Relaxed structures: Fd-3m LaPt2(110) on Fm-3m Au(110)

3 cells of LaPt2(110) on 11 of Au(110), with [1-1-2] along [3-3-2]; the film is strained by +0.9% and +0.9% in the plane and −0.7% along its normal. The learned potential PET-MAD placed the film on the substrate, for up to three pairs of terminations. DFT then relaxed up to 6 Å on each side of the interface, with the rest of the substrate held and the rest of the film rigid, and the same atoms of each slab alone.

The interface (88 Au, 30 La and 60 Pt atoms), relaxed in r2SCAN+rVV10:
178
Lattice="-8.722 -4.1116 0 5.8147 -12.3348 0 0 0 38.4" pbc="T T F"
Au -1.447 -14.394 6.952
Au -4.355 -10.283 6.952
Au -1.448 -10.283 6.952
Au 1.46 -10.283 6.952
Au 4.367 -10.283 6.952
Au -7.262 -6.171 6.952
Au -4.355 -6.171 6.952
Au -1.448 -6.171 6.952
Au 1.46 -6.171 6.952
Au -4.355 -2.059 6.952
Au -1.448 -2.059 6.952
Au -2.903 -12.338 8.211
Au 0.004 -12.338 8.211
Au 2.912 -12.338 8.211
Au -5.81 -8.227 8.211
Au -2.903 -8.227 8.211
Au 0.004 -8.227 8.211
Au 2.912 -8.227 8.211
Au -8.717 -4.115 8.211
Au -5.81 -4.115 8.211
Au -2.903 -4.115 8.211
Au 0.004 -4.115 8.211
Au -1.45 -14.392 9.794
Au -4.357 -10.28 9.794
Au -1.45 -10.28 9.794
Au 1.458 -10.28 9.794
Au 4.365 -10.28 9.794
Au -7.264 -6.169 9.794
Au -4.357 -6.169 9.794
Au -1.45 -6.169 9.794
Au 1.458 -6.169 9.794
Au -4.357 -2.057 9.794
Au -1.45 -2.057 9.794
Au -2.906 -12.334 11.209
Au 0.001 -12.334 11.209
Au 2.909 -12.334 11.209
Au -5.813 -8.223 11.209
Au -2.906 -8.223 11.209
Au 0.001 -8.223 11.209
Au 2.909 -8.223 11.209
Au -8.72 -4.111 11.209
Au -5.813 -4.111 11.209
Au -2.906 -4.111 11.209
Au 0.002 -4.111 11.209
Au 1.466 -10.261 12.644
Au 1.479 -6.191 12.632
Au -4.39 -6.133 12.62
Au -1.461 -14.395 12.72
Au -4.373 -10.299 12.722
Au -1.494 -10.301 12.687
Au 4.394 -10.278 12.683
Au -1.482 -6.154 12.667
Au -7.273 -6.148 12.675
Au -4.349 -2.072 12.653
Au -1.471 -2.047 12.694
Au -0.001 -12.342 14.038
Au -3.03 -8.151 14.04
Au -0.019 -8.215 14.03
Au -0.01 -4.115 13.989
Au 2.908 -12.312 14.101
Au -5.805 -4.083 14.119
Au -0.044 -0.056 14.133
Au -2.856 -12.359 14.214
Au 2.937 -8.313 14.16
Au -5.852 -8.23 14.15
Au -2.856 -4.046 14.214
Au 1.461 -14.377 15.53
Au 1.314 -10.347 15.536
Au 1.511 -6.198 15.482
Au -4.418 -6.035 15.474
Au 4.493 -10.285 15.626
Au -1.675 -9.928 15.571
Au -1.541 -6.211 15.576
Au -7.321 -6.061 15.616
Au -4.476 -10.531 15.747
Au -1.511 -14.814 15.816
Au -1.492 -1.988 15.812
Au -1.098 -12.304 16.622
Au 0.108 -4.118 16.725
Au -3.622 -8.138 16.91
Au 0.049 -8.134 16.923
Au 2.904 -12.164 16.952
Au 2.912 -8.598 17.148
La -5.648 -4.295 17.586
Au 5.617 -12.005 17.832
Au -6.207 -7.276 17.867
Au 0.714 -13.752 18.05
Au -2.795 -10.631 18.037
Au -2.105 -5.041 17.952
La 0.583 -10.651 18.621
La 1.533 -6.054 18.623
La -2.259 -13.587 19.23
La -0.36 -2.406 19.215
La -1.621 -7.899 19.349
Pt 3.356 -10.258 19.362
Pt -4.149 -6.146 19.433
Pt -4.572 -8.91 19.491
Pt -3.573 -3.314 19.538
Pt 2.817 -12.977 19.602
Pt -4.876 -11.696 19.552
Pt 1.503 -8.531 20.636
Pt 0.474 -13.925 20.73
Pt 5.009 -11.939 20.685
Pt -6.357 -7.212 20.672
Pt -1.905 -5.108 20.702
Pt -2.786 -10.527 20.764
La -5.147 -4.528 21.72
La 1.895 -11.421 21.942
La -5.888 -10.049 21.999
Pt -0.655 -9.537 22.043
Pt -0.2 -6.811 21.985
Pt 0.231 -4.077 22.036
Pt -1.691 -14.989 22.115
La -4.305 -13.158 22.072
Pt -1.192 -12.262 22.079
La -3.445 -7.596 22.131
Pt -8.012 -5.458 22.077
La -2.421 -2.245 22.128
Pt 0.513 -13.988 23.431
Pt 4.846 -11.957 23.392
Pt -2.849 -10.534 23.432
Pt 1.476 -8.5 23.416
Pt -6.298 -7.163 23.407
Pt -1.901 -5.133 23.414
La -2.373 -13.486 24.757
Pt 2.701 -12.969 24.757
Pt -5.052 -11.598 24.757
La 0.027 -11.085 24.761
Pt 3.191 -10.229 24.758
Pt -4.561 -8.858 24.758
La -1.404 -8.004 24.757
Pt -4.083 -6.116 24.757
La 0.996 -5.603 24.761
La -6.757 -4.233 24.761
Pt -3.592 -3.376 24.758
La -0.435 -2.522 24.757
Pt 0.521 -13.999 26.125
Pt 4.882 -11.947 26.126
Pt -2.871 -10.577 26.126
Pt 1.491 -8.517 26.125
Pt -6.262 -7.146 26.125
Pt -1.902 -5.094 26.126
Pt -1.656 -15.026 27.475
La -4.254 -13.153 27.538
Pt -1.174 -12.285 27.476
La 1.901 -11.413 27.537
La -5.852 -10.043 27.537
Pt -0.687 -9.544 27.475
La -3.285 -7.671 27.538
Pt -0.205 -6.803 27.476
Pt -7.958 -5.433 27.476
La -4.883 -4.561 27.537
Pt 0.282 -4.062 27.475
La -2.316 -2.189 27.538
Pt 0.494 -13.995 28.788
Pt 4.911 -11.949 28.789
Pt -2.842 -10.578 28.789
Pt 1.463 -8.513 28.788
Pt -6.29 -7.143 28.788
Pt -1.873 -5.096 28.789
Pt 2.7 -12.965 30.078
Pt -5.053 -11.595 30.078
Pt 3.185 -10.226 30.08
Pt -4.568 -8.855 30.08
Pt -4.084 -6.113 30.078
Pt -3.599 -3.373 30.08
La -2.612 -13.432 30.832
La 0.247 -11.113 30.826
La -1.643 -7.95 30.832
La 1.216 -5.63 30.826
La -6.537 -4.26 30.826
La -0.674 -2.467 30.832
Pt 0.292 -13.946 31.373
Pt 5.098 -11.967 31.373
Pt -2.655 -10.597 31.373
Pt 1.261 -8.464 31.373
Pt -6.492 -7.094 31.373
Pt -1.685 -5.115 31.373

The strained slab of Fd-3m LaPt2(110) alone (30 La and 60 Pt atoms), relaxed in r2SCAN+rVV10:
90
Lattice="-8.722 -4.1116 0 5.8147 -12.3348 0 0 0 25.6" pbc="T T F"
La -2.615 -13.446 6.813
La 0.232 -11.113 6.816
La -1.646 -7.964 6.813
La 1.202 -5.631 6.816
La -6.551 -4.26 6.816
La -0.677 -2.482 6.813
Pt 2.685 -12.965 7.213
Pt -5.068 -11.595 7.213
Pt 3.173 -10.225 7.21
Pt -4.579 -8.855 7.21
Pt -4.099 -6.113 7.213
Pt -3.61 -3.373 7.21
Pt 0.289 -13.963 7.949
Pt 5.083 -11.975 7.949
Pt -2.67 -10.604 7.949
Pt 1.258 -8.481 7.949
Pt -6.495 -7.111 7.949
Pt -1.7 -5.122 7.949
Pt -1.674 -15.025 9.496
Pt -1.19 -12.284 9.481
Pt -0.705 -9.543 9.496
Pt -0.221 -6.802 9.481
Pt -7.974 -5.431 9.481
Pt 0.264 -4.061 9.496
La -4.328 -13.14 9.645
La 1.948 -11.427 9.646
La -5.805 -10.057 9.646
La -3.359 -7.658 9.645
La -4.836 -4.575 9.646
La -2.389 -2.176 9.645
Pt 0.489 -13.991 10.862
Pt 4.884 -11.948 10.863
Pt -2.869 -10.578 10.863
Pt 1.458 -8.509 10.862
Pt -6.295 -7.138 10.862
Pt -1.9 -5.096 10.863
La -2.39 -13.484 12.246
Pt 2.684 -12.967 12.246
Pt -5.069 -11.597 12.246
La 0.01 -11.084 12.25
Pt 3.175 -10.227 12.247
Pt -4.578 -8.856 12.247
La -1.421 -8.002 12.246
Pt -4.1 -6.114 12.246
La 0.98 -5.602 12.25
La -6.773 -4.231 12.25
Pt -3.609 -3.374 12.247
La -0.452 -2.52 12.246
Pt 0.505 -13.997 13.614
Pt 4.866 -11.945 13.615
Pt -2.887 -10.575 13.615
Pt 1.474 -8.515 13.614
Pt -6.279 -7.145 13.614
Pt -1.918 -5.093 13.615
Pt -1.673 -15.025 14.964
La -4.271 -13.151 15.027
Pt -1.191 -12.284 14.965
La 1.885 -11.412 15.026
La -5.868 -10.041 15.026
Pt -0.704 -9.543 14.964
La -3.301 -7.669 15.027
Pt -0.222 -6.801 14.965
Pt -7.975 -5.431 14.965
La -4.899 -4.559 15.026
Pt 0.265 -4.06 14.964
La -2.332 -2.187 15.027
Pt 0.477 -13.993 16.277
Pt 4.895 -11.947 16.278
Pt -2.858 -10.577 16.278
Pt 1.447 -8.511 16.277
Pt -6.306 -7.141 16.277
Pt -1.889 -5.095 16.278
Pt 2.684 -12.963 17.568
Pt -5.069 -11.593 17.568
Pt 3.169 -10.224 17.569
Pt -4.584 -8.853 17.569
Pt -4.1 -6.111 17.568
Pt -3.615 -3.371 17.569
La -2.629 -13.43 18.321
La 0.231 -11.111 18.315
La -1.66 -7.948 18.321
La 1.2 -5.629 18.315
La -6.553 -4.258 18.315
La -0.691 -2.466 18.321
Pt 0.275 -13.945 18.862
Pt 5.082 -11.966 18.862
Pt -2.671 -10.595 18.862
Pt 1.245 -8.463 18.862
Pt -6.508 -7.092 18.862
Pt -1.702 -5.113 18.862

The interface (88 Au, 30 La and 60 Pt atoms), relaxed in r2SCAN+rVV10:
178
Lattice="-8.722 -4.1116 0 5.8147 -12.3348 0 0 0 38.4" pbc="T T F"
Au -1.447 -14.394 6.852
Au -4.355 -10.283 6.852
Au -1.448 -10.283 6.852
Au 1.46 -10.283 6.852
Au 4.367 -10.283 6.852
Au -7.262 -6.171 6.852
Au -4.355 -6.171 6.852
Au -1.448 -6.171 6.852
Au 1.46 -6.171 6.852
Au -4.355 -2.059 6.852
Au -1.448 -2.059 6.852
Au -2.903 -12.338 8.11
Au 0.004 -12.338 8.11
Au 2.912 -12.338 8.11
Au -5.81 -8.227 8.11
Au -2.903 -8.227 8.11
Au 0.004 -8.227 8.11
Au 2.912 -8.227 8.11
Au -8.717 -4.115 8.11
Au -5.81 -4.115 8.11
Au -2.903 -4.115 8.11
Au 0.004 -4.115 8.11
Au -1.45 -14.392 9.694
Au -4.357 -10.28 9.694
Au -1.45 -10.28 9.694
Au 1.458 -10.28 9.694
Au 4.365 -10.28 9.694
Au -7.264 -6.169 9.694
Au -4.357 -6.169 9.694
Au -1.45 -6.169 9.694
Au 1.458 -6.169 9.694
Au -4.357 -2.057 9.694
Au -1.45 -2.057 9.694
Au -2.906 -12.334 11.109
Au 0.001 -12.334 11.109
Au 2.909 -12.334 11.109
Au -5.813 -8.223 11.109
Au -2.906 -8.223 11.109
Au 0.001 -8.223 11.109
Au 2.909 -8.223 11.109
Au -8.72 -4.111 11.109
Au -5.813 -4.111 11.109
Au -2.906 -4.111 11.109
Au 0.002 -4.111 11.109
Au -1.461 -14.407 12.521
Au 1.448 -6.152 12.463
Au -1.478 -10.253 12.559
Au 1.499 -10.314 12.603
Au -4.426 -10.21 12.598
Au -7.256 -6.185 12.579
Au -4.345 -6.197 12.598
Au -1.465 -6.163 12.565
Au -4.361 -2.055 12.557
Au -1.47 -2.035 12.597
Au 4.412 -10.323 12.654
Au -0.028 -12.301 13.938
Au 0.004 -8.288 13.909
Au -5.793 -4.186 13.948
Au -3.009 -12.174 13.978
Au -2.914 -4.122 14.025
Au -0.002 -4.067 13.962
Au 2.932 -12.34 14.07
Au 2.953 -8.373 14.054
Au -2.932 -8.171 14.071
Au -5.844 -8.077 14.137
Au -8.65 -4.234 14.055
Au 1.581 -6.289 15.17
Au -1.768 -14.19 15.263
Au -1.494 -6.162 15.418
Au -4.371 -2.075 15.38
Au -1.498 -10.25 15.495
Au 1.591 -10.346 15.618
Au -4.417 -10.052 15.561
Au -1.341 -2.056 15.623
Au -4.466 -6.179 15.83
Au -7.247 -6.169 15.88
Au 4.59 -11.06 16.093
Au -4.332 -12.551 16.604
Au -6.241 -3.8 16.634
Au -0.169 -12.469 16.73
Au 0.1 -8.154 16.689
Au 0.421 -4.364 16.72
Au -2.909 -4.048 16.85
Au 2.683 -12.572 17.129
Au -2.956 -8.256 17.099
Au -0.244 -0.744 17.91
Au -2.213 -11.101 18.018
Pt -5.745 -7.646 18.014
La 2.422 -6.452 18.112
Pt 2.049 -9.431 18.159
Au -1.258 -5.984 18.157
Pt -4.7 -2.303 18.24
La -2.176 -14.232 18.494
La -5.934 -5.027 19.283
Pt -4.409 -12.435 19.537
La 0.7 -11.903 19.483
Pt 3.821 -11.067 19.49
La -0.651 -8.684 19.506
La 0.165 -3.434 19.493
Pt -3.901 -9.587 19.568
Pt -3.47 -6.906 19.581
Pt -2.983 -4.151 19.617
Pt -2.448 -1.431 19.624
Pt -0.122 -0.395 20.683
Pt -2.176 -11.371 20.776
Pt -5.722 -7.951 20.764
Pt 2.128 -9.341 20.855
Pt -1.277 -5.902 20.89
Pt -4.646 -2.426 20.904
La -3.513 -13.933 22.014
La -5.358 -10.853 21.953
Pt -0.527 -13.082 22.215
La 2.685 -12.164 22.175
Pt -0.056 -10.341 22.226
La -2.785 -8.518 22.175
Pt 0.407 -7.604 22.239
Pt -7.313 -6.22 22.19
La -4.19 -5.389 22.188
Pt 0.873 -4.846 22.234
Pt -6.78 -3.496 22.186
La -1.766 -2.939 22.21
Pt -2.286 -11.364 23.5
Pt -5.624 -7.949 23.516
Pt -0.313 -0.374 23.463
Pt 2.142 -9.313 23.553
Pt -1.286 -5.896 23.558
Pt -4.662 -2.436 23.576
La -1.735 -14.278 24.889
Pt -4.413 -12.39 24.888
La 0.666 -11.877 24.892
Pt 3.83 -11.021 24.889
Pt -3.923 -9.65 24.889
La -0.766 -8.796 24.889
Pt -3.444 -6.908 24.888
La 1.635 -6.395 24.892
La -6.118 -5.025 24.892
Pt -2.954 -4.168 24.889
La 0.204 -3.314 24.889
Pt -2.475 -1.426 24.888
Pt -2.232 -11.369 26.257
Pt 2.129 -9.309 26.257
Pt -5.623 -7.938 26.257
Pt -1.263 -5.886 26.257
Pt -4.654 -2.456 26.257
Pt -0.294 -0.404 26.257
La -3.604 -13.947 27.578
Pt -0.553 -13.07 27.643
La 2.586 -12.213 27.552
La -5.167 -10.843 27.552
Pt -0.066 -10.337 27.638
La -2.635 -8.465 27.578
Pt 0.416 -7.588 27.643
Pt -7.337 -6.218 27.643
La -4.198 -5.361 27.552
Pt 0.903 -4.855 27.638
Pt -6.849 -3.484 27.638
La -1.666 -2.983 27.578
Pt 2.095 -9.305 28.918
Pt -5.658 -7.934 28.918
Pt -4.688 -2.452 28.918
Pt -1.933 -11.412 29.319
Pt -0.964 -5.93 29.319
Pt 0.005 -0.448 29.319
Pt -4.373 -12.374 30.028
Pt 3.864 -11.041 30.029
Pt -3.889 -9.67 30.029
Pt -3.404 -6.892 30.028
Pt -2.92 -4.188 30.029
Pt -2.435 -1.41 30.028
La -1.997 -14.221 30.635
La 0.895 -11.902 30.639
La -1.028 -8.739 30.635
La 1.865 -6.42 30.639
La -5.888 -5.05 30.639
La -0.059 -3.256 30.635
Pt 0.731 -14.699 31.489
Pt 1.7 -9.217 31.489
Pt -6.053 -7.847 31.489

The strained slab of Fd-3m LaPt2(110) alone (30 La and 60 Pt atoms), relaxed in r2SCAN+rVV10:
90
Lattice="-8.722 -4.1116 0 5.8147 -12.3348 0 0 0 26.88" pbc="T T F"
La 3.069 -6.639 6.601
Pt 2.025 -9.193 7.098
Pt -5.784 -8.016 7.081
Pt -5.038 -2.422 7.105
La 0.917 -11.914 7.961
La -5.877 -5.122 7.954
La -1.834 -14.314 8.144
La -0.536 -8.456 8.179
La 0.273 -3.705 8.182
Pt -3.729 -9.657 8.437
Pt -4.27 -12.436 8.454
Pt 3.895 -11.087 8.533
Pt -3.421 -6.903 8.497
Pt -2.97 -4.192 8.521
Pt -2.394 -1.456 8.53
Pt -1.871 -11.4 9.248
Pt 0.011 -0.508 9.28
Pt -1.156 -5.907 9.529
Pt 2.182 -9.325 9.704
Pt -5.588 -8.016 9.688
Pt -4.635 -2.43 9.684
La -5.389 -10.822 10.725
Pt -0.535 -13.085 10.938
Pt -0.016 -10.368 10.929
Pt -7.252 -6.225 10.914
Pt -6.816 -3.494 10.924
La -3.63 -13.899 11.031
La 2.594 -12.211 10.994
La -2.689 -8.558 10.999
Pt 0.397 -7.615 11
La -4.185 -5.38 10.997
Pt 0.882 -4.835 11.01
La -1.678 -2.931 10.974
Pt -2.275 -11.361 12.23
Pt -0.298 -0.409 12.24
Pt -1.299 -5.897 12.302
Pt -4.673 -2.451 12.348
Pt 2.101 -9.313 12.369
Pt -5.644 -7.946 12.361
La -1.727 -14.289 13.678
Pt -4.406 -12.401 13.678
La 0.674 -11.888 13.682
Pt 3.838 -11.032 13.679
Pt -3.915 -9.661 13.679
La -0.758 -8.807 13.678
Pt -3.436 -6.919 13.678
La 1.643 -6.406 13.682
La -6.11 -5.036 13.682
Pt -2.946 -4.179 13.679
La 0.211 -3.325 13.678
Pt -2.467 -1.437 13.678
Pt -2.224 -11.38 15.047
Pt 2.137 -9.32 15.046
Pt -5.616 -7.949 15.046
Pt -1.255 -5.897 15.047
Pt -4.646 -2.467 15.046
Pt -0.286 -0.415 15.047
La 2.594 -12.224 16.342
La -5.159 -10.854 16.342
La -4.19 -5.372 16.342
La -3.596 -13.958 16.368
Pt -0.545 -13.081 16.433
Pt -0.058 -10.348 16.428
La -2.627 -8.476 16.368
Pt 0.424 -7.599 16.433
Pt -7.329 -6.229 16.433
Pt 0.911 -4.865 16.428
Pt -6.842 -3.495 16.428
La -1.658 -2.994 16.368
Pt 2.103 -9.316 17.708
Pt -5.65 -7.945 17.708
Pt -4.68 -2.463 17.708
Pt -1.925 -11.423 18.109
Pt -0.956 -5.941 18.109
Pt 0.013 -0.459 18.109
Pt -4.365 -12.385 18.818
Pt 3.872 -11.052 18.819
Pt -3.881 -9.681 18.819
Pt -3.396 -6.903 18.818
Pt -2.912 -4.199 18.819
Pt -2.427 -1.421 18.818
La -1.989 -14.232 19.425
La 0.903 -11.913 19.429
La -1.02 -8.749 19.425
La 1.873 -6.431 19.429
La -5.88 -5.061 19.429
La -0.051 -3.267 19.425
Pt 0.739 -14.71 20.279
Pt 1.708 -9.228 20.279
Pt -6.045 -7.857 20.279

The interface (88 Au, 30 La and 60 Pt atoms), relaxed in r2SCAN+rVV10:
178
Lattice="-8.722 -4.1116 0 5.8147 -12.3348 0 0 0 38.4" pbc="T T F"
Au -1.447 -14.394 7.19
Au -4.355 -10.283 7.19
Au -1.448 -10.283 7.19
Au 1.46 -10.283 7.19
Au 4.367 -10.283 7.19
Au -7.262 -6.171 7.19
Au -4.355 -6.171 7.19
Au -1.448 -6.171 7.19
Au 1.46 -6.171 7.19
Au -4.355 -2.059 7.19
Au -1.448 -2.059 7.19
Au -2.903 -12.338 8.449
Au 0.004 -12.338 8.449
Au 2.912 -12.338 8.449
Au -5.81 -8.227 8.449
Au -2.903 -8.227 8.449
Au 0.004 -8.227 8.449
Au 2.912 -8.227 8.449
Au -8.717 -4.115 8.449
Au -5.81 -4.115 8.449
Au -2.903 -4.115 8.449
Au 0.004 -4.115 8.449
Au -1.45 -14.392 10.033
Au -4.357 -10.28 10.033
Au -1.45 -10.28 10.033
Au 1.458 -10.28 10.033
Au 4.365 -10.28 10.033
Au -7.264 -6.169 10.033
Au -4.357 -6.169 10.033
Au -1.45 -6.169 10.033
Au 1.458 -6.169 10.033
Au -4.357 -2.057 10.033
Au -1.45 -2.057 10.033
Au -2.906 -12.334 11.447
Au 0.001 -12.334 11.447
Au 2.909 -12.334 11.447
Au -5.813 -8.223 11.447
Au -2.906 -8.223 11.447
Au 0.001 -8.223 11.447
Au 2.909 -8.223 11.447
Au -8.72 -4.111 11.447
Au -5.813 -4.111 11.447
Au -2.906 -4.111 11.447
Au 0.002 -4.111 11.447
Au -1.437 -14.358 12.93
Au -4.4 -10.289 12.884
Au -1.463 -10.281 12.934
Au 1.476 -10.314 12.885
Au 4.419 -10.328 12.921
Au -7.253 -6.158 12.935
Au -1.469 -6.193 12.875
Au -4.404 -6.13 12.889
Au -1.454 -2.031 12.919
Au 1.446 -14.309 12.968
Au 1.432 -6.215 12.961
Au -3.087 -8.208 14.25
Au -0.04 -4.131 14.218
Au -0.015 -8.324 14.349
Au 2.965 -8.297 14.273
Au -5.802 -3.978 14.334
Au -2.928 -4.047 14.27
Au 2.976 -12.383 14.39
Au -2.847 -12.302 14.351
Au 0.038 -12.22 14.432
Au -5.923 -8.253 14.383
Au -8.623 -4.2 14.415
Au 1.684 -10.267 15.738
Au -1.6 -6.411 15.71
Au -4.533 -6.037 15.742
Au -4.535 -10.379 15.759
Au 4.68 -10.357 15.791
Au -1.308 -14.234 15.882
Au -1.745 -9.979 15.89
Au -1.451 -2.037 15.926
Au 1.389 -6.525 15.959
Au -7.282 -6.294 15.959
Au 1.423 -13.982 16.309
Au -0.186 -4.408 16.914
Au -3.06 -4.089 17.047
Au -3.606 -8.134 17.132
Au -5.826 -3.893 17.207
Au -2.685 -12.241 17.302
Au 3.213 -12.095 17.331
Au 3.314 -8.514 17.252
Au -0.091 -11.514 17.385
Au 0.186 -8.573 17.425
Au -6.273 -8.527 17.36
Au -8.512 -4.35 17.422
Pt -2.188 -9.632 18.834
La -1.812 -6.498 18.793
Pt -5.975 -6.092 18.774
Pt -3.567 -14.52 18.853
Pt 1.99 -6.859 18.888
Pt 1.233 -13.14 18.986
Pt -1.417 -3.595 19.071
La 2.154 -10.172 19.556
La -4.329 -3.586 19.918
La -3.903 -11.832 20.035
La -1.764 -0.896 20.021
La -5.002 -8.549 20.06
Pt -7.48 -4.161 20.14
Pt -1.154 -13.803 20.3
Pt -0.594 -11.141 20.332
Pt -0.106 -8.338 20.313
Pt 0.376 -5.433 20.442
Pt 0.788 -2.777 20.412
Pt -3.378 -14.793 21.538
Pt -2.355 -9.348 21.54
Pt 2.081 -7.258 21.547
Pt -5.704 -5.843 21.538
Pt 1.103 -12.845 21.587
Pt -1.444 -3.794 21.651
La -1.103 -6.721 22.712
La -6.216 -2.959 22.809
La -1.887 -12.229 22.867
Pt 3.223 -11.723 22.932
Pt -4.516 -10.358 22.947
La 0.644 -9.834 22.856
Pt 3.699 -8.99 22.928
La 1.558 -4.389 22.928
La 0.084 -1.247 22.881
Pt -4.068 -7.603 22.952
Pt -3.6 -4.835 22.976
Pt -3.069 -2.115 23.005
Pt -3.324 -14.804 24.268
Pt 1.038 -12.745 24.267
Pt -2.355 -9.322 24.268
Pt 2.007 -7.262 24.267
Pt -5.746 -5.892 24.267
Pt -1.385 -3.84 24.268
Pt -1.144 -13.77 25.637
La -3.818 -11.887 25.641
Pt -0.654 -11.03 25.638
La 2.504 -10.176 25.638
La -5.249 -8.805 25.638
Pt -0.175 -8.288 25.637
La -2.849 -6.405 25.641
Pt 0.315 -5.548 25.638
Pt -7.437 -4.177 25.638
La -4.28 -3.323 25.638
Pt 0.794 -2.806 25.637
La -1.88 -0.923 25.641
Pt -3.352 -14.796 27.01
Pt 1.07 -12.75 27.006
Pt -2.383 -9.314 27.01
Pt 2.039 -7.268 27.006
Pt -5.714 -5.898 27.006
Pt -1.413 -3.832 27.01
La -1.898 -12.221 28.244
La 0.584 -9.834 28.247
La -0.929 -6.739 28.244
La 1.554 -4.351 28.247
La -6.199 -2.981 28.247
La 0.04 -1.257 28.244
Pt 3.221 -11.716 28.406
Pt -4.532 -10.345 28.406
Pt 3.7 -8.974 28.406
Pt -4.053 -7.603 28.406
Pt -3.563 -4.863 28.406
Pt -3.084 -2.121 28.406
Pt -3.592 -14.748 30.029
Pt 1.299 -12.786 30.019
Pt -2.623 -9.265 30.029
Pt 2.268 -7.304 30.019
Pt -5.485 -5.934 30.019
Pt -1.654 -3.783 30.029
Pt -1.145 -13.766 30.668
Pt -0.658 -11.024 30.668
Pt -0.176 -8.284 30.668
Pt 0.311 -5.542 30.668
Pt -7.442 -4.172 30.668
Pt 0.793 -2.802 30.668
La -3.623 -11.906 31.141
La 2.293 -10.129 31.147
La -5.46 -8.758 31.147
La -2.654 -6.424 31.141
La -4.49 -3.276 31.147
La -1.685 -0.942 31.141

The strained slab of Fd-3m LaPt2(110) alone (30 La and 60 Pt atoms), relaxed in r2SCAN+rVV10:
90
Lattice="-8.722 -4.1116 0 5.8147 -12.3348 0 0 0 25.6" pbc="T T F"
La 1.868 -10.045 6.532
La -5.885 -8.676 6.542
La -4.915 -3.192 6.543
Pt 0.959 -12.711 6.844
Pt 1.928 -7.233 6.844
Pt -5.824 -5.861 6.844
Pt 4.678 -10.551 6.996
Pt -3.074 -9.181 6.997
Pt -2.104 -3.697 6.997
La 3.712 -13.212 7.906
La -4.042 -11.847 7.906
La -3.071 -6.362 7.906
Pt -1.254 -13.749 8.216
Pt -0.762 -11.014 8.221
Pt -0.285 -8.267 8.216
Pt 0.208 -5.532 8.221
Pt -7.545 -4.161 8.221
Pt 0.684 -2.784 8.216
Pt -3.367 -14.805 9.524
Pt 1.019 -12.754 9.479
Pt -2.398 -9.323 9.524
Pt 1.989 -7.269 9.479
Pt -5.764 -5.9 9.479
Pt -1.429 -3.842 9.524
La 0.746 -9.872 10.555
La 1.712 -4.39 10.558
La -6.042 -3.019 10.558
La -1.892 -12.236 10.793
La -0.924 -6.756 10.793
La 0.045 -1.274 10.793
Pt 3.234 -11.742 10.867
Pt -4.519 -10.371 10.866
Pt 3.721 -8.978 10.865
Pt -4.033 -7.608 10.865
Pt -3.55 -4.889 10.866
Pt -3.064 -2.126 10.865
Pt -3.323 -14.811 12.171
Pt 1.038 -12.752 12.171
Pt -2.354 -9.329 12.171
Pt 2.007 -7.269 12.171
Pt -5.746 -5.899 12.171
Pt -1.385 -3.847 12.171
Pt -1.144 -13.777 13.541
La -3.818 -11.894 13.545
Pt -0.653 -11.037 13.542
La 2.504 -10.183 13.541
La -5.249 -8.812 13.541
Pt -0.175 -8.295 13.541
La -2.849 -6.412 13.545
Pt 0.316 -5.555 13.542
Pt -7.437 -4.184 13.542
La -4.28 -3.33 13.541
Pt 0.794 -2.813 13.541
La -1.879 -0.929 13.545
Pt -3.351 -14.803 14.914
Pt 1.071 -12.757 14.91
Pt -2.382 -9.321 14.914
Pt 2.04 -7.275 14.91
Pt -5.713 -5.905 14.91
Pt -1.413 -3.838 14.914
La -1.897 -12.228 16.148
La -0.928 -6.746 16.148
La 0.041 -1.264 16.148
La 0.585 -9.841 16.15
La 1.554 -4.358 16.15
La -6.199 -2.988 16.15
Pt 3.221 -11.723 16.309
Pt -4.532 -10.352 16.309
Pt 3.701 -8.981 16.31
Pt -4.052 -7.61 16.31
Pt -3.563 -4.87 16.309
Pt -3.083 -2.128 16.31
Pt -3.592 -14.755 17.932
Pt 1.3 -12.793 17.923
Pt -2.623 -9.272 17.932
Pt 2.269 -7.311 17.923
Pt -5.484 -5.94 17.923
Pt -1.654 -3.79 17.932
Pt -1.145 -13.773 18.572
Pt -0.657 -11.031 18.572
Pt -0.176 -8.291 18.572
Pt 0.312 -5.549 18.572
Pt -7.441 -4.178 18.572
Pt 0.793 -2.808 18.572
La -3.622 -11.913 19.044
La -2.653 -6.431 19.044
La -1.684 -0.949 19.044
La 2.294 -10.136 19.05
La -5.459 -8.765 19.05
La -4.49 -3.283 19.05
